Relaxed structures: Au(001) on MgF2(110) (rutile structure)

The metal film is strained to fit the substrate, and the learned potential PET-MAD placed it. DFT then relaxed the substrate's upper half and the film's two nearest planes, with the rest of the film rigid.

The substrate's slab alone (48 F and 24 Mg atoms), relaxed in r2SCAN+rVV10:
72
Lattice="-6.5114 6.0764 0 -6.5114 -6.0764 0 0 0 28.3377" pbc="T T F"
F -9.766 -0.004 5.5
F -3.255 -0.004 5.5
F -9.766 3.034 5.5
F -3.255 3.034 5.5
Mg -9.764 -1.523 6.635
Mg -3.253 -1.523 6.635
Mg -9.764 1.515 6.635
Mg -3.253 1.515 6.635
F -7.736 -4.56 6.669
F -5.281 -4.56 6.673
F -7.736 -1.522 6.669
F -5.281 -1.522 6.673
F -7.736 1.516 6.669
F -5.281 1.516 6.673
F -7.736 4.554 6.669
F -5.281 4.554 6.673
Mg -6.509 -3.041 6.85
Mg -6.509 -0.003 6.85
Mg -6.509 3.035 6.85
Mg -6.509 6.073 6.85
F -9.765 -0.002 8.052
F -3.253 -0.002 8.052
F -9.765 3.036 8.052
F -3.253 3.036 8.052
F -6.511 -3.039 8.767
F -6.511 -0.001 8.767
F -6.511 3.038 8.767
F -6.511 6.076 8.767
Mg -6.511 -4.557 10.04
Mg -3.256 -3.038 10.04
F -11.052 -1.519 10.04
F -8.483 -1.519 10.04
Mg -6.511 -1.519 10.04
F -4.54 -1.519 10.04
F -1.971 -1.519 10.04
Mg -9.767 0 10.04
Mg -3.256 0 10.04
F -11.052 1.519 10.04
F -8.483 1.519 10.04
Mg -6.511 1.519 10.04
F -4.54 1.519 10.04
F -1.971 1.519 10.04
Mg -3.256 3.038 10.04
Mg -6.511 4.557 10.04
F -6.511 -3.039 11.314
F -6.511 0 11.314
F 0 0 11.314
F -6.511 3.038 11.314
F -9.765 -0.002 12.028
F -3.253 -0.002 12.028
F -9.765 3.036 12.028
F -3.253 3.036 12.028
Mg -6.507 -3.041 13.231
Mg -6.507 -0.003 13.231
Mg -6.507 3.035 13.231
Mg -6.507 6.073 13.231
F -7.735 -4.56 13.411
F -5.28 -4.56 13.408
Mg -9.763 -1.523 13.445
F -7.735 -1.522 13.411
F -5.28 -1.522 13.408
Mg -3.252 -1.523 13.445
Mg -9.763 1.515 13.445
F -7.735 1.516 13.411
F -5.28 1.516 13.408
Mg -3.252 1.515 13.445
F -7.735 4.554 13.411
F -5.28 4.554 13.408
F -9.764 -0.004 14.579
F -3.253 -0.004 14.579
F -9.764 3.034 14.579
F -3.253 3.034 14.579

The strained film alone (36 Au atoms), relaxed in r2SCAN+rVV10:
36
Lattice="-6.5114 6.0764 0 -6.5114 -6.0764 0 0 0 28.3377" pbc="T T F"
Au -6.514 -4.675 16.771
Au -8.684 -2.649 16.771
Au -4.343 -2.649 16.771
Au -10.855 -0.624 16.771
Au -6.514 -0.624 16.771
Au -2.173 -0.624 16.771
Au -8.684 1.401 16.771
Au -4.343 1.401 16.771
Au -6.514 3.427 16.771
Au -6.511 -2.648 18.709
Au -8.682 -0.622 18.709
Au -4.34 -0.622 18.709
Au -10.852 1.403 18.709
Au -6.511 1.403 18.709
Au -2.17 1.403 18.709
Au -8.682 3.429 18.709
Au -4.34 3.429 18.709
Au -6.511 5.454 18.709
Au -6.505 -4.668 20.67
Au -8.676 -2.643 20.67
Au -4.335 -2.643 20.67
Au -10.846 -0.618 20.67
Au -6.505 -0.617 20.67
Au -2.164 -0.617 20.67
Au -8.676 1.408 20.67
Au -4.335 1.408 20.67
Au -6.505 3.433 20.67
Au -6.505 -2.643 22.72
Au -8.676 -0.618 22.72
Au -4.335 -0.617 22.72
Au -10.846 1.408 22.72
Au -6.505 1.408 22.72
Au -2.164 1.408 22.72
Au -8.676 3.433 22.72
Au -4.335 3.433 22.72
Au -6.505 5.459 22.72
